Relaxed structures from a DFT study of cyclo[CH2CH2CH2CHCHCH] adsorbed on Ru(10-11)

They can include metastable forms and reference structures, such as a clean host or a free molecule. Learned potentials proposed many of the starting structures, and made any amorphous part.

A slab (C6H9Ru56), relaxed in rev-vdW-DF2 with the first 28 atoms held:
71
Lattice="9.7555 0 0 -4.8777 9.4871 0 0 0 25" pbc="T T F"
Ru 3.493 0 6
Ru 8.371 1.355 6
Ru 3.493 2.711 6
Ru -1.385 4.066 6
Ru 3.493 5.421 6
Ru -1.385 6.777 6
Ru 3.493 8.132 6
Ru 0.866 0 6.343
Ru 5.743 1.355 6.343
Ru 0.866 2.711 6.343
Ru 5.744 4.066 6.343
Ru 0.866 5.421 6.343
Ru 5.744 6.777 6.343
Ru 0.866 8.132 6.343
Ru 7.241 0 8.058
Ru 2.363 1.355 8.058
Ru 7.241 2.711 8.058
Ru 2.363 4.066 8.058
Ru -2.515 5.421 8.058
Ru 2.363 6.777 8.058
Ru -2.515 8.132 8.058
Ru 4.614 0 8.401
Ru -0.264 1.355 8.401
Ru 4.614 2.711 8.401
Ru -0.264 4.066 8.401
Ru 4.614 5.421 8.401
Ru -0.264 6.777 8.401
Ru 4.614 8.132 8.401
Ru 6.103 1.361 10.145
Ru 1.222 8.143 10.146
Ru 1.218 0.011 10.162
Ru 1.227 2.718 10.153
Ru 6.101 4.07 10.151
Ru 1.218 5.427 10.152
Ru 6.097 6.782 10.157
Ru 8.383 0.018 10.507
Ru 3.462 1.359 10.481
Ru -1.376 2.696 10.499
Ru 3.475 4.07 10.489
Ru -1.408 5.433 10.481
Ru 3.473 6.783 10.485
Ru -1.41 8.141 10.49
Ru 5.014 0.002 12.139
Ru 5.013 2.714 12.139
Ru 0.113 4.102 12.135
Ru 5.011 5.417 12.144
Ru 0.135 6.787 12.148
Ru 0.096 1.37 12.23
Ru 5.014 8.11 12.154
Ru 7.195 1.362 12.418
Ru 2.383 2.763 12.443
Ru 7.216 4.072 12.426
Ru 2.339 5.432 12.422
Ru -2.521 6.748 12.426
Ru 2.328 8.137 12.412
Ru -2.463 9.457 12.503
H 4.718 8.156 14.214
C 1.595 1.409 14.29
C 0.151 1.541 14.398
H 2.196 2.372 14.397
C 2.291 0.197 14.647
H -0.178 2.571 14.59
H 3.346 0.328 14.915
H 8.113 0.472 15.002
C 4.931 8.622 15.222
C 9.185 0.522 15.268
H -2.89 7.64 15.288
C -3.321 8.641 15.467
H 4.429 7.939 15.926
H 9.226 0.889 16.314
H -3.143 8.864 16.539

A slab (C6H9Ru56), relaxed in rev-vdW-DF2 with the first 28 atoms held:
71
Lattice="9.7555 0 0 -4.8777 9.4871 0 0 0 25" pbc="T T F"
Ru 3.493 0 6
Ru 8.371 1.355 6
Ru 3.493 2.711 6
Ru -1.385 4.066 6
Ru 3.493 5.421 6
Ru -1.385 6.777 6
Ru 3.493 8.132 6
Ru 0.866 0 6.343
Ru 5.743 1.355 6.343
Ru 0.866 2.711 6.343
Ru 5.744 4.066 6.343
Ru 0.866 5.421 6.343
Ru 5.744 6.777 6.343
Ru 0.866 8.132 6.343
Ru 7.241 0 8.058
Ru 2.363 1.355 8.058
Ru 7.241 2.711 8.058
Ru 2.363 4.066 8.058
Ru -2.515 5.421 8.058
Ru 2.363 6.777 8.058
Ru -2.515 8.132 8.058
Ru 4.614 0 8.401
Ru -0.264 1.355 8.401
Ru 4.614 2.711 8.401
Ru -0.264 4.066 8.401
Ru 4.614 5.421 8.401
Ru -0.264 6.777 8.401
Ru 4.614 8.132 8.401
Ru 6.094 1.368 10.146
Ru 6.105 4.086 10.143
Ru 6.1 6.771 10.121
Ru 1.216 0.004 10.151
Ru 1.221 2.724 10.159
Ru 1.221 5.429 10.168
Ru 1.219 8.133 10.154
Ru 8.344 0.015 10.481
Ru 3.467 1.353 10.483
Ru 8.348 2.718 10.498
Ru 3.478 4.067 10.477
Ru -1.41 5.422 10.487
Ru 3.483 6.79 10.482
Ru -1.412 8.12 10.504
Ru 5.008 0.016 12.136
Ru 0.132 1.353 12.141
Ru 5.003 2.714 12.133
Ru 5.02 5.436 12.141
Ru 4.999 8.15 12.141
Ru 0.156 4.056 12.188
Ru 0.164 6.791 12.185
Ru 2.336 0.03 12.421
Ru 7.213 1.333 12.412
Ru 2.367 2.706 12.431
Ru 2.41 5.424 12.432
Ru 2.368 8.152 12.425
Ru -2.519 6.839 12.52
Ru 7.232 4.04 12.555
C -1.121 4.718 14.056
C -1.123 6.197 14.079
H -0.071 4.279 14.182
H -0.095 6.689 14.174
H 6.679 3.643 14.329
C -2.221 6.944 14.656
C 7.633 4.004 14.931
H 5.586 6.002 14.933
H -1.981 7.964 14.974
H 8.042 3.054 15.305
C 6.506 6.209 15.509
C 7.062 4.888 16.046
H 6.202 6.858 16.346
H 6.277 4.338 16.59
H -1.875 5.089 16.759

A slab (C6H9Ru56), relaxed in rev-vdW-DF2 with the first 28 atoms held:
71
Lattice="9.7555 0 0 -4.8777 9.4871 0 0 0 25" pbc="T T F"
Ru 3.493 0 6
Ru 8.371 1.355 6
Ru 3.493 2.711 6
Ru -1.385 4.066 6
Ru 3.493 5.421 6
Ru -1.385 6.777 6
Ru 3.493 8.132 6
Ru 0.866 0 6.343
Ru 5.743 1.355 6.343
Ru 0.866 2.711 6.343
Ru 5.744 4.066 6.343
Ru 0.866 5.421 6.343
Ru 5.744 6.777 6.343
Ru 0.866 8.132 6.343
Ru 7.241 0 8.058
Ru 2.363 1.355 8.058
Ru 7.241 2.711 8.058
Ru 2.363 4.066 8.058
Ru -2.515 5.421 8.058
Ru 2.363 6.777 8.058
Ru -2.515 8.132 8.058
Ru 4.614 0 8.401
Ru -0.264 1.355 8.401
Ru 4.614 2.711 8.401
Ru -0.264 4.066 8.401
Ru 4.614 5.421 8.401
Ru -0.264 6.777 8.401
Ru 4.614 8.132 8.401
Ru 1.223 0.007 10.125
Ru 6.102 1.353 10.159
Ru 1.234 2.709 10.162
Ru 6.098 4.072 10.156
Ru 1.22 5.428 10.156
Ru 6.111 6.789 10.164
Ru 1.224 8.149 10.159
Ru 8.361 0.004 10.477
Ru 3.472 1.357 10.486
Ru 8.352 2.724 10.479
Ru 3.469 4.065 10.485
Ru -1.41 5.431 10.482
Ru 3.477 6.774 10.48
Ru -1.407 8.139 10.483
Ru 0.1 1.372 12.129
Ru 5.041 2.728 12.124
Ru 0.14 4.068 12.136
Ru 5.015 5.432 12.138
Ru 0.164 6.768 12.121
Ru 4.978 8.131 12.131
Ru 5.027 0.005 12.183
Ru 7.244 1.367 12.433
Ru 7.23 4.079 12.43
Ru 2.352 5.419 12.429
Ru 2.367 8.129 12.433
Ru 2.305 0.005 12.542
Ru 2.362 2.722 12.471
Ru -2.514 6.771 12.469
H 4.667 0.008 14.23
C -1.343 9.486 14.205
H 3.378 2.148 14.345
H -1.461 7.334 14.324
C 2.746 1.22 14.376
C -2.111 8.25 14.366
H -4.722 9.449 14.644
H 1.033 2.126 15.337
H 5.956 7.303 15.328
C 1.683 1.245 15.465
C -3.169 8.196 15.459
C -4.033 9.455 15.514
H 2.21 1.377 16.432
H -2.635 8.071 16.423
H -4.664 9.446 16.417

A slab (C6H9Ru56), relaxed in rev-vdW-DF2 with the first 28 atoms held:
71
Lattice="9.7555 0 0 -4.8777 9.4871 0 0 0 25" pbc="T T F"
Ru 3.493 0 6
Ru 8.371 1.355 6
Ru 3.493 2.711 6
Ru -1.385 4.066 6
Ru 3.493 5.421 6
Ru -1.385 6.777 6
Ru 3.493 8.132 6
Ru 0.866 0 6.343
Ru 5.743 1.355 6.343
Ru 0.866 2.711 6.343
Ru 5.744 4.066 6.343
Ru 0.866 5.421 6.343
Ru 5.744 6.777 6.343
Ru 0.866 8.132 6.343
Ru 7.241 0 8.058
Ru 2.363 1.355 8.058
Ru 7.241 2.711 8.058
Ru 2.363 4.066 8.058
Ru -2.515 5.421 8.058
Ru 2.363 6.777 8.058
Ru -2.515 8.132 8.058
Ru 4.614 0 8.401
Ru -0.264 1.355 8.401
Ru 4.614 2.711 8.401
Ru -0.264 4.066 8.401
Ru 4.614 5.421 8.401
Ru -0.264 6.777 8.401
Ru 4.614 8.132 8.401
Ru 1.221 0.013 10.145
Ru 1.233 2.717 10.146
Ru 1.22 5.422 10.145
Ru 6.1 6.788 10.143
Ru 1.222 8.134 10.144
Ru 6.12 1.358 10.16
Ru 6.121 4.078 10.159
Ru 3.507 1.363 10.485
Ru 8.342 2.714 10.488
Ru 3.506 4.069 10.485
Ru -1.403 5.431 10.484
Ru 3.476 6.78 10.481
Ru -1.402 8.139 10.483
Ru 3.475 9.486 10.482
Ru 0.147 1.363 12.125
Ru 0.15 4.064 12.124
Ru 4.994 5.474 12.147
Ru 0.127 6.77 12.142
Ru 5 8.148 12.143
Ru 0.116 9.452 12.145
Ru 4.999 2.717 12.159
Ru 2.336 0.01 12.419
Ru 2.333 2.716 12.416
Ru 2.339 5.421 12.419
Ru -2.539 6.843 12.413
Ru 2.34 8.079 12.416
Ru 7.253 1.295 12.548
Ru 7.253 4.143 12.55
H 8.338 1.355 14.034
H -1.415 4.074 14.029
C 5.345 2.721 14.3
C 6.077 1.461 14.401
C 6.08 3.98 14.402
H 5.468 0.587 14.664
H 4.305 2.723 14.66
H 5.473 4.856 14.664
C 7.482 1.451 14.901
C 7.485 3.985 14.899
H 7.71 0.533 15.462
H -2.036 4.903 15.457
C 7.902 2.718 15.646
H -0.765 2.716 15.814
H 7.408 2.719 16.633

A slab (C6H9Ru56), relaxed in rev-vdW-DF2 with the first 28 atoms held:
71
Lattice="9.7555 0 0 -4.8777 9.4871 0 0 0 25" pbc="T T F"
Ru 3.493 0 6
Ru 8.371 1.355 6
Ru 3.493 2.711 6
Ru -1.385 4.066 6
Ru 3.493 5.421 6
Ru -1.385 6.777 6
Ru 3.493 8.132 6
Ru 0.866 0 6.343
Ru 5.743 1.355 6.343
Ru 0.866 2.711 6.343
Ru 5.744 4.066 6.343
Ru 0.866 5.421 6.343
Ru 5.744 6.777 6.343
Ru 0.866 8.132 6.343
Ru 7.241 0 8.058
Ru 2.363 1.355 8.058
Ru 7.241 2.711 8.058
Ru 2.363 4.066 8.058
Ru -2.515 5.421 8.058
Ru 2.363 6.777 8.058
Ru -2.515 8.132 8.058
Ru 4.614 0 8.401
Ru -0.264 1.355 8.401
Ru 4.614 2.711 8.401
Ru -0.264 4.066 8.401
Ru 4.614 5.421 8.401
Ru -0.264 6.777 8.401
Ru 4.614 8.132 8.401
Ru 6.099 1.36 10.146
Ru 6.106 4.072 10.13
Ru 1.229 5.43 10.146
Ru 1.23 8.135 10.132
Ru 1.225 -0.001 10.16
Ru 1.22 2.723 10.154
Ru 6.098 6.786 10.162
Ru 3.472 1.359 10.487
Ru 8.352 2.717 10.48
Ru 3.484 4.087 10.496
Ru -1.395 5.427 10.485
Ru 3.482 6.786 10.49
Ru -1.405 8.135 10.484
Ru 3.486 9.483 10.499
Ru 5.019 0.011 12.144
Ru 0.127 1.385 12.134
Ru 5.004 2.707 12.142
Ru 0.139 6.784 12.147
Ru 0.136 4.075 12.15
Ru 4.98 5.447 12.2
Ru 5.042 8.162 12.243
Ru 2.393 0.049 12.436
Ru 7.209 1.383 12.419
Ru 2.345 2.703 12.426
Ru 7.222 4.058 12.402
Ru -2.471 6.762 12.44
Ru 2.341 5.389 12.472
Ru 2.319 8.156 12.451
C 3.884 7.572 14.021
C 4.057 6.091 14.1
H 3.041 5.599 14.325
H 2.835 7.978 14.309
H -2.84 6.188 14.434
C 4.962 8.449 14.425
H 4.653 9.483 14.62
H 5.206 4.561 15.153
C 4.981 5.635 15.247
C 6.27 6.453 15.322
H -2.791 8.512 15.264
C -3.736 7.955 15.391
H 4.438 5.77 16.205
H -2.877 6.128 16.182
H -4.099 8.201 16.41
